Relaxed point defects in Co7Pt (Fm-3m)

Each is one defect in a periodic cell, named by the atoms that it adds and removes. Nearby atoms may have rearranged, and its site needn't be the most stable one. Unless it was free, the lattice is the bulk crystal's, which may come from another functional.

Si in place of one Co atom (Co55Pt8Si, net moment 107.1 μB), relaxed in r2SCAN:
64
Lattice="7.1815 0 -7.1815 -7.1815 -7.1815 0 0 7.1815 -7.1815" pbc="T T T"
Co 0.004 0.009 -14.355
Si 0.005 1.798 -12.566
Co 1.834 3.602 -12.561
Co 3.595 5.388 -12.566
Co 0.004 -3.586 -10.769
Co -1.782 -1.785 -10.771
Co 1.79 -1.784 -10.771
Co -3.588 -0.001 -10.768
Pt 0.004 0.033 -10.802
Co 1.834 1.803 -10.761
Co 0.004 3.587 -10.777
Pt 3.611 3.6 -10.764
Co 1.802 5.383 -10.77
Co -1.782 -3.589 -8.967
Co 1.79 -3.589 -8.967
Co -3.577 -1.793 -8.976
Co 0.004 -1.793 -8.975
Co 3.584 -1.793 -8.976
Co -5.38 0.001 -8.97
Co -1.782 0.002 -8.984
Co 1.79 0.002 -8.984
Co 5.388 0.001 -8.97
Co -3.587 1.798 -8.976
Co 0.004 1.802 -8.977
Co 3.595 1.798 -8.975
Co 1.802 3.594 -8.981
Co 0.004 5.388 -8.975
Co -3.588 -3.586 -7.183
Co -5.38 -1.788 -7.181
Co -1.782 -1.802 -7.18
Co 1.79 -1.802 -7.18
Co 5.388 -1.788 -7.181
Pt -3.571 -0.005 -7.187
Co 0.004 0 -7.182
Pt 3.578 -0.005 -7.187
Co -5.347 1.792 -7.189
Co -1.786 1.798 -7.183
Co 1.793 1.798 -7.184
Co 5.356 1.791 -7.189
Pt 0.004 3.598 -7.185
Pt 0.004 -3.62 -7.149
Co -5.388 -3.585 -5.385
Co -1.826 -3.579 -5.379
Co -7.178 -1.792 -5.389
Co -3.587 -1.793 -5.385
Co 0.004 -1.795 -5.38
Co -5.347 -0.007 -5.39
Co -1.786 -0.001 -5.384
Co 1.793 -0.001 -5.384
Co 5.356 -0.006 -5.391
Co -3.573 1.798 -5.385
Co 0.004 1.797 -5.385
Co 3.58 1.797 -5.385
Co -1.785 3.596 -5.385
Co -5.388 -5.385 -3.586
Co -1.826 -5.378 -3.58
Pt -3.603 -3.582 -3.583
Co -1.794 -1.799 -3.588
Co -3.586 -0.001 -3.586
Pt 0.004 -0.003 -3.585
Co -1.785 1.797 -3.586
Co -7.178 -5.389 -1.792
Co -1.794 -3.587 -1.799
Co -3.586 -3.586 -0.002

Si in place of one Pt atom (Co56Pt7Si, net moment 108 μB), relaxed in r2SCAN:
64
Lattice="7.1815 0 -7.1815 -7.1815 -7.1815 0 0 7.1815 -7.1815" pbc="T T T"
Co 1.796 1.796 -14.358
Co 5.386 5.386 -14.358
Co 1.796 0.006 -12.567
Co 0.006 1.796 -12.567
Co 7.176 5.386 -12.567
Co 5.386 7.176 -12.567
Co 3.591 1.818 -12.545
Co 1.818 3.591 -12.545
Co 5.363 3.591 -12.545
Co 3.591 5.363 -12.545
Pt 0 0 -10.772
Co 1.818 1.818 -10.772
Co 5.363 1.818 -10.772
Si 3.591 3.591 -10.772
Co 1.818 5.363 -10.772
Co 5.363 5.363 -10.772
Co -0.006 -1.796 -8.977
Co -1.796 -0.006 -8.977
Co 1.796 0.006 -8.977
Co 5.386 0.006 -8.977
Co 0.006 1.796 -8.977
Co 3.591 1.818 -9
Co 7.176 1.796 -8.977
Co 1.818 3.591 -9
Co 5.363 3.591 -9
Co 0.006 5.386 -8.977
Co 3.591 5.363 -9
Co 1.796 7.176 -8.977
Pt 0 -3.591 -7.182
Co -1.796 -1.796 -7.187
Co 1.796 -1.796 -7.176
Pt -3.591 0 -7.182
Co 0 0 -7.182
Pt 3.591 0 -7.182
Co -1.796 1.796 -7.176
Co 1.796 1.796 -7.187
Co 5.386 1.796 -7.187
Pt 0 3.591 -7.182
Co 3.591 3.591 -7.18
Co 1.796 5.386 -7.187
Co -1.795 -3.591 -5.386
Co -3.591 -1.795 -5.386
Co 0.006 -1.796 -5.386
Co -1.796 0.006 -5.386
Co 1.796 -0.006 -5.386
Co -0.006 1.796 -5.386
Co 3.591 1.795 -5.386
Co 1.795 3.591 -5.386
Co -1.795 -5.386 -3.591
Pt -3.591 -3.591 -3.591
Co -0.001 -3.591 -3.591
Co -5.386 -1.795 -3.591
Co -1.795 -1.795 -3.591
Co -3.591 -0.001 -3.591
Pt 0 0 -3.591
Co 3.591 0.001 -3.591
Co 1.795 1.795 -3.591
Co 0.001 3.591 -3.591
Co -3.591 -5.386 -1.795
Co -5.386 -3.591 -1.795
Co -1.795 -3.591 -1.795
Co -3.591 -1.795 -1.795
Co -3.591 -3.591 -0.001
Co 0 0 0
